Relaxed structures from a DFT study of interstitial B in SiC (P63mc)

They can include metastable forms and reference structures, such as a clean host or a free molecule. Learned potentials proposed many of the starting structures, and made any amorphous part.

A periodic cell (BC200Si200, charge +1), relaxed in r2SCAN:
401
Lattice="15.3893 0 0 -7.6947 13.3275 0 0 0 20.1545" pbc="T T T"
Si 9.233 0 -0.002
C -4.578 7.974 1.842
C 7.655 7.974 1.842
C -6.156 10.708 1.842
C -0.003 0.007 1.887
C 3.08 0.007 1.887
C 9.233 0 1.89
C -1.54 2.666 1.888
C 1.538 2.666 1.889
C 4.616 2.666 1.888
C 7.694 2.671 1.891
C 10.772 2.671 1.891
C -3.074 5.326 1.887
C 0 5.331 1.889
C 3.077 5.331 1.889
C 6.151 5.326 1.887
C 9.233 5.354 1.888
C -1.532 7.996 1.887
C 1.538 7.997 1.888
C 4.609 7.996 1.887
C -3.098 10.651 1.888
C -0.005 10.66 1.891
C 3.082 10.66 1.891
C 6.175 10.651 1.888
C -1.543 13.325 1.891
C 4.62 13.325 1.891
Si -0.003 1.78 2.514
Si 3.079 1.78 2.514
Si 6.155 1.778 2.515
Si 9.233 1.78 2.514
Si 12.311 1.778 2.515
Si -1.538 4.44 2.514
Si 1.538 4.443 2.515
Si 4.615 4.44 2.514
Si 7.702 4.456 2.507
Si 10.764 4.456 2.507
Si -3.066 7.102 2.492
Si 0.003 7.109 2.514
Si 3.074 7.109 2.514
Si 6.143 7.101 2.492
Si 9.233 7.189 2.477
Si -4.687 9.734 2.477
Si 7.764 9.734 2.477
Si -1.554 9.774 2.507
Si 1.538 9.773 2.515
Si 4.631 9.774 2.507
Si -3.086 12.426 2.507
Si -0.002 12.438 2.514
Si 3.079 12.438 2.514
Si 6.162 12.426 2.507
Si -6.156 12.453 2.492
B 9.233 8.885 3.971
C -0.002 1.781 4.414
C 3.079 1.781 4.414
C 6.154 1.778 4.414
C 9.233 1.78 4.414
C 12.312 1.778 4.414
C -1.537 4.44 4.414
C 1.538 4.443 4.414
C 4.614 4.44 4.414
C 7.701 4.466 4.414
C 10.765 4.466 4.414
C -3.056 7.096 4.407
C 0.003 7.108 4.414
C 3.074 7.108 4.414
C 6.133 7.096 4.407
C 9.233 7.202 4.407
C -4.698 9.727 4.407
C 7.775 9.727 4.407
C -1.563 9.768 4.414
C 1.538 9.773 4.414
C 4.639 9.768 4.414
C -3.095 12.422 4.414
C -0.003 12.438 4.414
C 3.08 12.438 4.414
C 6.172 12.422 4.414
C -6.156 12.465 4.407
Si -0.008 0.017 5.041
Si 3.084 0.017 5.041
Si 9.233 0 5.036
Si -1.54 2.666 5.039
Si 1.538 2.669 5.038
Si 4.616 2.666 5.039
Si 7.697 2.668 5.037
Si 10.769 2.668 5.037
Si -3.068 5.317 5.041
Si 0.002 5.33 5.038
Si 3.075 5.33 5.038
Si 6.144 5.317 5.041
Si -1.522 7.995 5.041
Si 1.538 7.997 5.039
Si 4.599 7.995 5.041
Si -0.004 10.664 5.037
Si 3.081 10.664 5.037
Si -1.54 13.324 5.037
Si 4.617 13.324 5.037
Si 9.233 5.33 5.058
Si -4.52 7.941 5.123
Si 7.596 7.941 5.123
Si -3.077 10.663 5.058
Si 6.154 10.663 5.058
Si -6.156 10.775 5.123
C 0 0.002 6.93
C 3.077 0.002 6.93
C 6.153 -0.001 6.926
C 9.233 0 6.925
C 12.313 -0.001 6.926
C -1.539 2.666 6.928
C 1.538 2.666 6.928
C 4.616 2.666 6.928
C 7.694 2.668 6.926
C 10.772 2.668 6.926
C -3.077 5.331 6.93
C 0 5.331 6.928
C 3.077 5.331 6.927
C 6.154 5.331 6.93
C 9.233 5.34 6.935
C -1.538 7.996 6.93
C 1.538 7.996 6.928
C 4.615 7.996 6.93
C -3.086 10.658 6.935
C -0.002 10.661 6.926
C 3.079 10.661 6.926
C 6.162 10.658 6.935
C -4.61 7.993 6.96
C 7.687 7.993 6.96
C -6.156 10.67 6.96
Si 1.538 0.894 7.564
Si 4.618 0.892 7.563
Si 7.695 0.889 7.558
Si 10.771 0.889 7.558
Si 13.848 0.892 7.563
Si 9.233 3.548 7.562
Si 0 3.555 7.561
Si 3.077 3.555 7.561
Si 6.153 3.551 7.563
Si 12.313 3.551 7.563
Si -1.535 6.217 7.564
Si 1.538 6.219 7.561
Si 4.611 6.217 7.564
Si 7.687 6.204 7.583
Si 10.779 6.204 7.583
Si -3.061 8.888 7.583
Si 0.004 8.886 7.563
Si 3.073 8.886 7.563
Si 6.137 8.888 7.583
Si 9.233 8.885 7.579
Si -4.607 11.565 7.583
Si -1.534 11.554 7.562
Si 1.538 11.552 7.558
Si 4.611 11.554 7.562
Si 7.683 11.565 7.583
C 1.538 0.889 9.456
C 4.616 0.889 9.455
C 7.694 0.889 9.452
C 10.772 0.889 9.452
C 13.85 0.889 9.455
C 0 3.554 9.454
C 3.077 3.554 9.454
C 6.155 3.554 9.455
C 9.233 3.555 9.454
C 12.311 3.554 9.455
C -1.539 6.22 9.456
C 1.538 6.22 9.454
C 4.616 6.22 9.456
C 7.693 6.218 9.464
C 10.773 6.218 9.464
C -3.076 8.886 9.464
C 0 8.885 9.455
C 3.077 8.885 9.455
C 6.153 8.886 9.464
C 9.233 8.885 9.46
C -4.616 11.553 9.464
C -1.54 11.551 9.454
C 1.538 11.551 9.452
C 4.616 11.551 9.454
C 7.692 11.553 9.464
Si -0.001 0.006 10.085
Si 3.078 0.006 10.085
Si 6.156 0.002 10.08
Si 9.233 0 10.078
Si 12.31 0.002 10.08
Si -1.539 2.666 10.081
Si 1.538 2.668 10.081
Si 4.615 2.666 10.081
Si 7.693 2.664 10.08
Si 10.773 2.664 10.08
Si -3.074 5.328 10.085
Si 0.001 5.33 10.081
Si 3.076 5.331 10.081
Si 6.151 5.328 10.085
Si 9.233 5.327 10.088
Si -4.615 7.995 10.088
Si -1.535 7.995 10.085
Si 1.538 7.996 10.081
Si 4.611 7.995 10.085
Si 7.692 7.995 10.088
Si -6.156 10.665 10.088
Si -3.075 10.665 10.088
Si 0.001 10.662 10.08
Si 3.076 10.662 10.08
Si 6.151 10.665 10.088
C -0.001 0.002 11.969
C 3.078 0.002 11.969
C 6.156 0.001 11.966
C 9.233 0 11.965
C 12.31 0.001 11.966
C -1.539 2.666 11.967
C 1.538 2.666 11.967
C 4.616 2.666 11.967
C 7.694 2.665 11.966
C 10.772 2.665 11.966
C -3.077 5.331 11.969
C 0 5.331 11.967
C 3.077 5.331 11.967
C 6.154 5.331 11.969
C 9.233 5.33 11.97
C -4.617 7.997 11.969
C -1.538 7.996 11.969
C 1.538 7.997 11.967
C 4.615 7.996 11.969
C 7.694 7.997 11.969
C -6.156 10.663 11.969
C -3.077 10.663 11.97
C 0 10.663 11.966
C 3.077 10.663 11.966
C 6.154 10.663 11.97
Si 0 1.779 12.6
Si 3.077 1.779 12.6
Si 6.155 1.777 12.599
Si 9.233 1.777 12.598
Si 12.311 1.777 12.599
Si -1.538 4.442 12.6
Si 1.538 4.443 12.599
Si 4.615 4.442 12.6
Si 7.693 4.441 12.6
Si 10.773 4.441 12.6
Si -3.077 7.107 12.6
Si 0.001 7.107 12.6
Si 3.076 7.107 12.6
Si 6.153 7.107 12.6
Si 9.233 7.107 12.601
Si -4.616 9.774 12.601
Si -1.537 9.774 12.6
Si 1.538 9.774 12.599
Si 4.614 9.774 12.6
Si 7.693 9.774 12.601
Si -6.156 12.441 12.6
Si -3.077 12.441 12.6
Si 0 12.44 12.598
Si 3.077 12.44 12.598
Si 6.154 12.441 12.6
C 0 1.779 14.492
C 3.077 1.779 14.492
C 6.155 1.777 14.492
C 9.233 1.777 14.492
C 12.311 1.777 14.492
C -1.538 4.442 14.492
C 1.538 4.443 14.493
C 4.615 4.442 14.492
C 7.693 4.442 14.492
C 10.773 4.442 14.492
C -3.078 7.108 14.492
C 0 7.108 14.492
C 3.076 7.108 14.492
C 6.154 7.108 14.492
C 9.233 7.108 14.491
C -4.617 9.774 14.491
C -1.538 9.774 14.492
C 1.538 9.774 14.492
C 4.615 9.774 14.492
C 7.694 9.774 14.491
C -6.156 12.44 14.492
C -3.078 12.441 14.492
C 0 12.44 14.492
C 3.077 12.44 14.492
C 6.155 12.441 14.492
Si -0.001 0.002 15.114
Si 3.078 0.002 15.114
Si 6.156 0.001 15.116
Si 9.233 0 15.117
Si 12.31 0.001 15.116
Si -1.539 2.666 15.116
Si 1.538 2.667 15.116
Si 4.616 2.666 15.116
Si 7.694 2.665 15.116
Si 10.772 2.665 15.116
Si -3.077 5.33 15.114
Si 0 5.331 15.116
Si 3.077 5.331 15.116
Si 6.154 5.33 15.114
Si 9.233 5.33 15.113
Si -4.617 7.997 15.114
Si -1.538 7.996 15.114
Si 1.538 7.997 15.116
Si 4.615 7.996 15.114
Si 7.694 7.997 15.114
Si -6.156 10.663 15.114
Si -3.077 10.663 15.113
Si 0 10.663 15.116
Si 3.077 10.663 15.116
Si 6.154 10.663 15.113
C -0.001 0.002 17.001
C 3.078 0.002 17.001
C 6.156 0.001 17.005
C 9.233 0 17.006
C 12.31 0.001 17.005
C -1.539 2.666 17.004
C 1.538 2.666 17.004
C 4.616 2.666 17.004
C 7.694 2.665 17.005
C 10.772 2.665 17.005
C -3.077 5.33 17.001
C 0 5.331 17.004
C 3.077 5.331 17.004
C 6.154 5.33 17.001
C 9.233 5.329 16.998
C -4.616 7.996 17
C -1.538 7.996 17.001
C 1.538 7.997 17.004
C 4.614 7.996 17.001
C 7.693 7.996 17
C -6.156 10.664 17
C -3.076 10.664 16.998
C 0 10.663 17.005
C 3.077 10.663 17.005
C 6.153 10.664 16.998
Si 1.538 0.889 17.632
Si 4.617 0.889 17.633
Si 7.694 0.889 17.636
Si 10.772 0.889 17.636
Si 13.849 0.889 17.633
Si 0 3.554 17.634
Si 3.077 3.554 17.634
Si 6.155 3.554 17.633
Si 9.233 3.554 17.634
Si 12.311 3.554 17.633
Si -1.539 6.22 17.632
Si 1.538 6.22 17.634
Si 4.616 6.22 17.632
Si 7.694 6.216 17.626
Si 10.772 6.216 17.626
Si -3.075 8.887 17.626
Si 0 8.886 17.633
Si 3.077 8.886 17.633
Si 6.152 8.887 17.626
Si 9.233 8.885 17.627
Si -4.614 11.553 17.626
Si -1.539 11.551 17.634
Si 1.538 11.551 17.636
Si 4.616 11.551 17.634
Si 7.691 11.553 17.626
C 1.538 0.889 19.529
C 4.617 0.89 19.53
C 7.694 0.889 19.533
C 10.772 0.889 19.533
C 13.849 0.89 19.53
C -0.001 3.554 19.53
C 3.077 3.554 19.53
C 6.155 3.553 19.53
C 9.233 3.555 19.53
C 12.311 3.553 19.53
C -1.539 6.22 19.529
C 1.538 6.22 19.53
C 4.616 6.22 19.529
C 7.694 6.214 19.517
C 10.773 6.214 19.517
C -3.073 8.888 19.517
C 0.001 8.886 19.53
C 3.076 8.886 19.53
C 6.149 8.888 19.517
C 9.233 8.885 19.523
C -4.612 11.555 19.517
C -1.54 11.55 19.53
C 1.538 11.55 19.533
C 4.617 11.55 19.53
C 7.689 11.555 19.517
Si -0.002 0.001 20.146
Si 3.078 0.001 20.146
Si -3.078 5.33 20.146
Si 6.155 5.33 20.146
Si 9.233 5.334 20.15
Si -4.606 7.99 20.122
Si -1.538 7.998 20.146
Si 4.615 7.998 20.146
Si 7.682 7.99 20.122
Si -6.156 10.676 20.122
Si -3.081 10.661 20.15
Si 6.158 10.661 20.15
Si 6.154 -0.001 20.152
Si 12.312 -0.001 20.152
Si -1.54 2.666 20.15
Si 1.538 2.666 20.151
Si 4.616 2.666 20.15
Si 7.695 2.667 20.152
Si 10.771 2.667 20.152
Si 0 5.331 20.151
Si 3.077 5.331 20.151
Si 1.538 7.997 20.15
Si -0.002 10.662 20.152
Si 3.079 10.662 20.152
